Relaxed structures: Pnma Ir2Si(001) on R-3m Bi2Se3(0001)

4 cells of Ir2Si(001) on 6 of Bi2Se3(0001), with [010] along [1-210]; the film is strained by +4.3% and +2.3% in the plane and −3.3% along its normal. The learned potential PET-MAD placed the film on the substrate, for up to three pairs of terminations. DFT then relaxed up to 6 Å on each side of the interface, with the rest of the substrate held and the rest of the film rigid, and the same atoms of each slab alone.

The interface (36 Bi, 64 Ir, 54 Se and 32 Si atoms), relaxed in r2SCAN+rVV10:
186
Lattice="4.1476 0 0 0 21.5513 0 0 0 56" pbc="T T F"
Se 0.008 0.007 6.946
Se 2.082 3.599 6.946
Se 0.008 7.19 6.946
Se 2.082 10.782 6.946
Se 0.008 14.374 6.946
Se 2.082 17.966 6.946
Bi 2.08 1.204 8.485
Bi 0.006 4.795 8.485
Bi 2.08 8.387 8.485
Bi 0.006 11.979 8.485
Bi 2.08 15.571 8.485
Bi 0.006 19.163 8.485
Se 0.005 2.398 10.421
Se 2.079 5.99 10.421
Se 0.005 9.582 10.421
Se 2.079 13.174 10.421
Se 0.005 16.766 10.421
Se 2.079 20.358 10.421
Bi 0 0 12.341
Bi 2.074 3.592 12.341
Bi 0 7.184 12.341
Bi 2.074 10.776 12.341
Bi 0 14.368 12.341
Bi 2.074 17.959 12.341
Se 2.074 1.197 13.899
Se 0 4.789 13.899
Se 2.074 8.381 13.899
Se 0 11.973 13.899
Se 2.074 15.565 13.899
Se 0 19.157 13.899
Se 0 2.395 16.646
Se 2.074 5.987 16.646
Se 0 9.578 16.646
Se 2.074 13.17 16.646
Se 0 16.762 16.646
Se 2.074 20.354 16.646
Bi 0 0 18.205
Bi 2.074 3.592 18.205
Bi 0 7.184 18.205
Bi 2.074 10.776 18.205
Bi 0 14.368 18.205
Bi 2.074 17.959 18.205
Se 2.074 1.197 20.14
Se 0 4.789 20.14
Se 2.074 8.381 20.14
Se 0 11.973 20.14
Se 2.074 15.565 20.14
Se 0 19.157 20.14
Bi 0 2.395 22.076
Bi 2.074 5.987 22.076
Bi 0 9.578 22.076
Bi 2.074 13.17 22.076
Bi 0 16.762 22.076
Bi 2.074 20.354 22.076
Se 0 0 23.634
Se 2.074 3.592 23.634
Se 0 7.184 23.634
Se 2.074 10.776 23.634
Se 0 14.368 23.634
Se 2.074 17.959 23.634
Se 2.074 1.197 26.381
Se 0 4.789 26.381
Se 2.074 8.381 26.381
Se 0 11.973 26.381
Se 2.074 15.565 26.381
Se 0 19.157 26.381
Bi 0 2.395 27.94
Bi 2.074 5.987 27.94
Bi 0 9.578 27.94
Bi 2.074 13.17 27.94
Bi 0 16.762 27.94
Bi 2.074 20.354 27.94
Se 0.016 0.034 29.837
Se 2.057 10.738 29.84
Se 4.133 14.355 29.804
Se 2.071 17.934 29.838
Se 2.019 3.675 30.012
Se 4.061 7.247 29.954
Bi 2.055 15.615 31.551
Bi 2.087 1.237 31.672
Bi 4.111 12 31.709
Bi 0.233 5.09 31.827
Bi 1.817 8.217 31.988
Bi 4.065 19.213 32.92
Se 0.047 2.479 33.152
Se 2.048 13.175 33.244
Se 3.965 9.715 33.405
Se 4.125 16.441 33.403
Se 2.387 5.278 34.399
Se 1.957 21.451 34.492
Ir 4.02 20.457 35.396
Ir 0.324 4.81 35.758
Ir 0.158 10.334 35.797
Ir 0.113 15.661 35.793
Si 0.125 18.229 35.949
Si 0.387 2.474 36.008
Si 0.116 13.26 35.975
Si 0.448 8.008 36.054
Ir 2.554 6.771 36.262
Ir 2.55 1.193 36.408
Ir 2.19 11.992 36.489
Ir 2.18 17.299 36.663
Ir 2.328 3.729 37.3
Ir 2.189 9.233 37.334
Ir 2.183 14.575 37.268
Ir 2.056 19.971 37.25
Si 0.054 21.195 37.973
Si 0.155 5.103 38.084
Si 0.135 10.495 38.138
Si 0.099 15.892 38.127
Ir 0.2 2.048 38.344
Ir 0.119 12.902 38.319
Ir 0.044 7.511 38.361
Ir 0.047 18.344 38.351
Ir 2.19 5.765 39.342
Ir 2.225 0.382 39.383
Ir 2.208 11.19 39.362
Ir 2.172 16.547 39.365
Si 2.262 2.804 39.517
Si 2.165 8.187 39.532
Si 2.191 13.622 39.512
Si 2.157 19.016 39.527
Ir 0.149 4.079 40.285
Ir 0.135 9.499 40.313
Ir 0.112 14.874 40.307
Ir 0.136 20.273 40.301
Ir 0.123 1.378 41.031
Ir 0.123 6.766 41.031
Ir 0.123 12.153 41.031
Ir 0.123 17.541 41.031
Si 2.195 0.123 41.773
Si 2.195 5.511 41.773
Si 2.195 10.898 41.773
Si 2.195 16.286 41.773
Ir 2.194 3.092 41.947
Ir 2.194 8.479 41.947
Ir 2.194 13.867 41.947
Ir 2.194 19.255 41.947
Ir 0.123 4.772 43.064
Ir 0.123 10.16 43.064
Ir 0.123 15.548 43.064
Ir 0.123 20.936 43.064
Si 0.122 2.357 43.231
Si 0.122 7.745 43.231
Si 0.122 13.132 43.231
Si 0.122 18.52 43.231
Ir 2.196 1.101 43.978
Ir 2.196 6.489 43.978
Ir 2.196 11.877 43.978
Ir 2.196 17.264 43.978
Ir 2.197 3.773 44.679
Ir 2.197 9.161 44.679
Ir 2.197 14.548 44.679
Ir 2.197 19.936 44.679
Si 0.123 5.02 45.489
Si 0.123 10.408 45.489
Si 0.123 15.796 45.489
Si 0.123 21.183 45.489
Ir 0.123 2.084 45.664
Ir 0.123 7.471 45.664
Ir 0.123 12.859 45.664
Ir 0.123 18.247 45.664
Ir 2.197 0.35 46.65
Ir 2.197 5.738 46.65
Ir 2.197 11.126 46.65
Ir 2.197 16.513 46.65
Si 2.196 2.784 46.837
Si 2.196 8.172 46.837
Si 2.196 13.56 46.837
Si 2.196 18.948 46.837
Ir 0.124 4.11 47.749
Ir 0.124 9.498 47.749
Ir 0.124 14.886 47.749
Ir 0.124 20.274 47.749
Ir 0.126 1.291 48.466
Ir 0.126 6.679 48.466
Ir 0.126 12.067 48.466
Ir 0.126 17.455 48.466
Si 2.199 5.309 48.997
Si 2.199 10.697 48.997
Si 2.199 16.084 48.997
Si 2.199 21.472 48.997
Ir 2.198 2.871 49.092
Ir 2.198 8.258 49.092
Ir 2.198 13.646 49.092
Ir 2.198 19.034 49.092

The strained slab of Pnma Ir2Si(001) alone (64 Ir and 32 Si atoms), relaxed in r2SCAN+rVV10:
96
Lattice="4.1476 0 0 0 21.5513 0 0 0 26.88" pbc="T T F"
Ir 0.02 4.946 6.818
Ir 0.021 10.334 6.818
Ir 0.021 15.722 6.819
Ir 0.021 21.11 6.818
Si 0.021 2.507 6.919
Si 0.02 7.895 6.919
Si 0.021 13.283 6.92
Si 0.021 18.671 6.92
Ir 2.095 1.213 7.458
Ir 2.094 6.601 7.458
Ir 2.094 11.989 7.458
Ir 2.094 17.377 7.458
Ir 2.094 3.811 8.202
Ir 2.094 9.198 8.202
Ir 2.095 14.586 8.202
Ir 2.095 19.974 8.202
Si 0.021 5.111 9.074
Si 0.021 10.498 9.075
Si 0.021 15.886 9.075
Si 0.021 21.274 9.075
Ir 0.02 2.144 9.281
Ir 0.021 7.532 9.281
Ir 0.021 12.919 9.281
Ir 0.021 18.307 9.281
Ir 2.094 0.41 10.284
Ir 2.095 5.798 10.284
Ir 2.095 11.185 10.284
Ir 2.095 16.573 10.284
Si 2.094 2.854 10.441
Si 2.094 8.241 10.441
Si 2.094 13.629 10.441
Si 2.094 19.017 10.441
Ir 0.02 4.119 11.248
Ir 0.02 9.507 11.248
Ir 0.02 14.894 11.248
Ir 0.02 20.282 11.248
Ir 0.021 1.402 11.968
Ir 0.021 6.789 11.968
Ir 0.021 12.177 11.968
Ir 0.021 17.565 11.968
Si 2.094 0.147 12.709
Si 2.094 5.535 12.709
Si 2.094 10.922 12.709
Si 2.094 16.31 12.709
Ir 2.093 3.116 12.883
Ir 2.093 8.503 12.883
Ir 2.093 13.891 12.883
Ir 2.093 19.279 12.883
Ir 0.021 4.796 14
Ir 0.021 10.184 14
Ir 0.021 15.572 14
Ir 0.021 20.96 14
Si 0.021 2.381 14.168
Si 0.021 7.769 14.168
Si 0.021 13.156 14.168
Si 0.021 18.544 14.168
Ir 2.095 1.125 14.915
Ir 2.095 6.513 14.915
Ir 2.095 11.901 14.915
Ir 2.095 17.288 14.915
Ir 2.096 3.797 15.616
Ir 2.096 9.185 15.616
Ir 2.096 14.572 15.616
Ir 2.096 19.96 15.616
Si 0.021 5.044 16.426
Si 0.021 10.432 16.426
Si 0.021 15.82 16.426
Si 0.021 21.207 16.426
Ir 0.022 2.108 16.6
Ir 0.022 7.495 16.6
Ir 0.022 12.883 16.6
Ir 0.022 18.271 16.6
Ir 2.096 0.374 17.586
Ir 2.096 5.762 17.586
Ir 2.096 11.149 17.586
Ir 2.096 16.537 17.586
Si 2.094 2.808 17.773
Si 2.094 8.196 17.773
Si 2.094 13.584 17.773
Si 2.094 18.972 17.773
Ir 0.023 4.134 18.685
Ir 0.023 9.522 18.685
Ir 0.023 14.91 18.685
Ir 0.023 20.298 18.685
Ir 0.024 1.315 19.403
Ir 0.024 6.703 19.403
Ir 0.024 12.091 19.403
Ir 0.024 17.479 19.403
Si 2.097 5.333 19.933
Si 2.097 10.72 19.933
Si 2.097 16.108 19.933
Si 2.097 21.496 19.933
Ir 2.097 2.895 20.029
Ir 2.097 8.282 20.029
Ir 2.097 13.67 20.029
Ir 2.097 19.058 20.029
